Relaxed structures from a DFT study of N on O's site in amorphous In-Ga-Zn oxide (In:Ga:Zn = 10:1:1)

They can include metastable forms and reference structures, such as a clean host or a free molecule. Learned potentials proposed many of the starting structures, and made any amorphous part.

A periodic cell (Ga6In60NO104Zn6, charge -1), relaxed in HSE06:
177
Lattice="13.2396 0 0 0 13.2396 0 0 0 13.2396" pbc="T T T"
O 12.767 6.115 0
O 9.738 10.238 0.053
O 9.371 1.75 0.392
In 6.189 9.7 0.436
O 0.887 3.328 0.463
In 8.423 3.619 0.472
O 4.933 7.901 0.456
Zn 9.111 12.075 0.491
In 0.832 7.913 0.585
In 2.125 11.392 0.625
O 6.994 11.667 0.569
O 11.555 12.572 0.605
O 6.021 1.015 0.815
O 7.998 5.789 0.778
O 3.418 2.82 1.01
In 6.052 6.14 1.067
O 2.512 6.696 1.117
O 1.591 0.348 1.154
In 11.086 5.534 1.245
O 3.908 12.203 1.302
O 6.428 3.762 1.382
In 9.397 8.485 1.371
O 2.274 9.416 1.472
O 0.258 11.047 1.569
O 11.98 1.704 1.736
In 3.281 4.827 1.701
O 7.408 8.579 1.701
In 12.975 13.055 2.094
O 9.596 3.97 2.223
In 7.082 -0.001 2.334
In 0.107 3.245 2.341
O 5.117 10.014 2.345
In 3.012 1.373 2.442
In 3.795 8.186 2.365
N 9.127 12.764 2.355
In 9.84 1.654 2.521
O 0.02 7.84 2.564
O 10.573 9.669 2.597
O 10.215 6.869 2.653
O 4.819 5.924 2.752
O 12.207 4.799 2.968
Ga 4.338 11.605 3.038
Ga 6.398 3.074 3.108
O 1.829 4.733 3.188
In 1.006 9.748 3.193
O 7.737 1.839 3.28
In 8.797 5.468 3.449
Zn 6.596 9.043 3.415
O 4.755 2.364 3.516
O 1.348 2.112 3.579
In 9.497 11.116 3.55
In 11.525 8.223 3.776
O 3.365 13.209 3.824
O 5.845 12.476 3.901
In 0.947 6.492 3.988
O 2.848 10.741 3.953
O 7.684 7.078 4.128
O 2.29 8.093 4.06
O 0.197 12.811 4.1
O 4.981 8.182 4.22
O 6.99 4.404 4.318
O 10.83 1.574 4.364
O 7.885 10.057 4.472
In 5.725 6.242 4.718
O 12.814 9.779 4.657
In 4.916 0.955 5.037
In 1.92 3.61 5.035
In 11.665 4.699 5.148
O 12.334 6.684 5.056
In 12.791 1.247 5.177
In 2.023 12.319 5.209
O 9.622 4.727 5.261
O 10.423 11.733 5.29
In 3.509 9.246 5.394
O 13.082 3.274 5.549
O 10.389 8.658 5.525
In 9.813 0.436 5.73
O 1.582 5.532 5.821
In 8.386 8.131 5.825
In 8.01 3.579 6.044
In 7.032 11.27 5.977
O 4.566 5.097 6.114
O 7.884 13.083 6.052
O 3.175 2.507 6.207
O 6.225 2.212 6.312
In 11.508 10.321 6.262
O 5.168 10.369 6.27
O 3.772 13.156 6.426
O 6.508 7.206 6.489
O 0.931 0.295 6.617
O 2.433 10.724 6.652
Zn 11.556 7.414 6.828
O 11.575 0.669 6.931
O 9.097 2.064 7
In 3.054 6.152 7.071
O 3.73 8.045 7.131
O 7.713 9.675 7.198
In 4.8 3.374 7.357
O 11.572 5.481 7.46
O 12.626 9.013 7.486
O 9.538 7.417 7.658
In 5.682 8.809 7.667
In 7.343 0.885 7.845
In 2.507 1.088 7.798
In 4.211 11.62 7.764
O 7.8 4.677 7.866
Zn 1.217 9.898 7.855
Zn 6.48 6.071 8.038
O 6.299 12.295 8.138
Ga 12.881 13.168 8.086
O 10.504 10.696 8.355
In 9.655 5.511 8.515
In 10.585 1.939 8.576
In 13.114 4.808 8.631
O 0.122 11.419 8.676
O 12.636 2.828 8.768
O 1.862 5.609 8.788
In 8.964 9.138 8.792
O 3.434 2.632 8.868
O 5.012 4.958 8.894
O 6.195 2.173 9.066
O 6.958 7.839 9.06
O 4.88 10.137 9.22
O 3.564 13.008 9.182
O 0.951 0.678 9.273
O 8.838 0.636 9.408
O 2.072 9.225 9.444
O 11.614 0.341 9.524
O 9.899 3.637 9.539
In 12.076 9.671 9.498
O 12.885 7.772 9.999
In 10.133 12.143 9.987
In 6.352 11.393 10.079
In 4.586 1.244 10.227
In 6.519 3.9 10.194
In 3.154 4.26 10.178
O 8.312 10.745 10.188
In 1.647 7.381 10.252
Ga 13.209 1.951 10.359
O 10.301 8.807 10.442
O 10.07 6.055 10.534
O 12.512 5.09 10.637
In 0.636 12.207 10.657
In 6.158 7.524 10.886
O 4.19 7.631 10.929
O 1.479 3.031 11.015
Ga 10.847 4.216 11.037
In 3.418 9.757 10.961
O 6.261 0 11.102
O 7.058 5.664 11.065
O 12.01 11.169 11.059
O 4.729 3.257 11.204
In 8.116 1.023 11.417
O 11.732 2.584 11.473
O 2.297 5.691 11.478
In 11.627 7.319 11.566
Zn 8.989 9.61 11.671
O 0.228 0.672 11.848
O 2.11 11.286 11.793
O 7.375 2.871 11.91
O 5.151 10.642 11.933
O 9.607 12.943 11.916
In 8.719 6.339 12.119
O 7.554 8.347 12.136
O 3.794 0.894 12.167
In 0.583 4.642 12.194
O 2.16 8.255 12.155
Ga 3.504 6.907 12.638
In 1.907 1.683 12.743
O 10.114 4.558 12.733
O 12.572 8.846 12.781
In 11.287 1.125 12.864
In 5.232 12.651 12.955
In 5.235 2.748 13.168
O 4.493 5.292 13.179
O 10.244 7.271 13.168
In 11.838 10.66 13.191

A periodic cell (Ga6In60O105Zn6), relaxed in r2SCAN:
177
Lattice="13.2396 0 0 0 13.2396 0 0 0 13.2396" pbc="T T T"
O 9.721 10.261 0.032
O 4.961 7.875 0.406
In 6.22 9.716 0.425
O 9.366 1.695 0.47
O 0.916 3.361 0.487
In 8.435 3.607 0.452
Zn 9.137 12.105 0.455
In 0.831 7.928 0.559
In 2.144 11.421 0.639
O 7.062 11.74 0.63
O 11.394 12.556 0.7
O 6.069 1.059 0.756
O 8.037 5.826 0.862
O 3.416 2.786 0.997
In 6.049 6.094 1.045
O 1.56 0.329 1.149
O 2.512 6.698 1.098
In 11.117 5.561 1.251
In 9.415 8.499 1.339
O 3.931 12.29 1.34
O 6.454 3.772 1.366
O 2.282 9.431 1.459
O 0.234 11.05 1.531
O 11.999 1.725 1.726
In 3.24 4.802 1.673
O 7.441 8.658 1.718
In 12.938 13.044 2.109
O 9.634 3.992 2.214
In 7.045 0 2.308
In 3.792 8.157 2.345
O 5.107 10.016 2.307
In 3.033 1.314 2.417
In 0.135 3.263 2.374
O 9.091 12.68 2.426
In 9.895 1.804 2.528
O 0.005 7.846 2.541
O 10.641 9.721 2.518
O 4.787 5.927 2.729
O 10.221 6.908 2.651
O 12.233 4.841 3.003
Ga 6.429 3.045 3.081
Ga 4.349 11.594 3.058
O 7.791 1.796 3.217
O 1.825 4.713 3.194
In 1.007 9.745 3.181
In 8.773 5.51 3.399
Zn 6.569 9.034 3.409
O 4.797 2.314 3.463
O 1.362 2.075 3.597
In 9.504 11.009 3.603
In 11.529 8.25 3.772
O 2.852 10.722 3.944
O 5.87 12.455 3.913
O 3.37 13.191 3.855
In 0.908 6.471 3.982
O 2.273 8.065 4.048
O 7.643 7.108 4.093
O 0.182 12.774 4.106
O 4.969 8.185 4.213
O 10.846 1.573 4.338
O 6.996 4.394 4.273
O 7.84 10.075 4.462
In 5.699 6.227 4.692
O 12.826 9.797 4.663
In 1.948 3.599 5.046
In 4.871 0.982 5.068
O 12.305 6.722 5.081
In 12.822 1.249 5.165
In 11.651 4.716 5.194
O 10.463 11.781 5.235
In 2.01 12.289 5.215
O 9.592 4.784 5.251
In 3.483 9.216 5.396
O 10.346 8.76 5.467
O 13.087 3.278 5.552
In 9.813 0.457 5.722
O 1.543 5.515 5.843
In 8.372 8.133 5.805
In 8 3.614 6.039
In 6.975 11.298 5.971
O 7.883 13.098 6.007
O 4.529 5.059 6.059
O 3.235 2.447 6.16
O 6.245 2.228 6.282
O 5.137 10.345 6.271
In 11.523 10.365 6.272
O 3.766 13.116 6.449
O 6.503 7.178 6.479
O 0.929 0.292 6.623
O 2.409 10.697 6.651
Zn 11.548 7.432 6.831
O 11.575 0.675 6.923
O 9.107 2.097 6.973
In 3.054 6.136 7.07
O 3.721 8.039 7.16
O 7.696 9.68 7.185
In 4.816 3.372 7.359
O 11.556 5.464 7.441
O 12.624 9.004 7.474
O 9.567 7.422 7.607
In 5.688 8.794 7.67
In 7.342 0.891 7.806
In 2.513 1.067 7.805
Zn 1.193 9.874 7.838
In 4.175 11.576 7.786
O 7.758 4.663 7.92
Zn 6.456 6.086 8.045
O 6.291 12.285 8.094
Ga 12.88 13.171 8.085
O 10.521 10.709 8.322
In 9.642 5.515 8.502
In 10.588 1.956 8.553
In 13.123 4.824 8.616
O 0.115 11.419 8.664
O 3.417 2.639 8.85
O 12.633 2.837 8.763
O 1.873 5.61 8.799
In 8.974 9.143 8.766
O 4.997 4.984 8.872
O 6.192 2.18 9.032
O 6.998 7.823 9.067
O 4.895 10.113 9.248
O 3.552 12.975 9.216
O 0.956 0.677 9.288
O 8.845 0.624 9.358
O 11.63 0.371 9.534
O 9.856 3.629 9.545
O 2.047 9.286 9.456
In 12.101 9.675 9.505
O 12.899 7.747 9.944
In 10.155 12.148 9.971
In 6.574 3.928 10.144
In 6.373 11.402 10.051
In 4.583 1.252 10.212
In 3.159 4.273 10.177
In 1.677 7.398 10.228
O 8.34 10.763 10.173
Ga 13.187 1.942 10.356
O 10.314 8.807 10.419
O 10.033 6.06 10.522
O 12.481 5.113 10.629
In 0.662 12.2 10.656
O 4.173 7.612 10.88
In 6.155 7.555 10.901
O 1.469 3.022 11.011
Ga 10.823 4.218 11.027
In 3.428 9.771 10.977
O 6.265 0.008 11.076
O 12.008 11.192 11.072
O 4.761 3.265 11.156
O 7.001 5.667 11.167
In 8.113 1.037 11.353
O 11.733 2.609 11.485
O 2.289 5.697 11.489
In 11.64 7.295 11.524
Zn 9.013 9.616 11.645
O 2.156 11.319 11.804
O 0.186 0.661 11.876
O 7.423 2.897 11.874
O 9.626 12.986 11.898
O 5.191 10.665 11.964
In 8.711 6.346 12.144
O 2.179 8.277 12.147
O 7.567 8.383 12.148
O 3.791 0.905 12.158
In 0.563 4.633 12.181
Ga 3.505 6.893 12.616
In 1.896 1.69 12.748
O 10.107 4.56 12.732
O 12.581 8.854 12.718
In 11.299 1.105 12.851
In 5.238 12.681 12.941
In 5.226 2.792 13.136
O 4.478 5.237 13.162
O 12.78 6.125 13.235
O 10.271 7.274 13.151
In 11.839 10.658 13.218
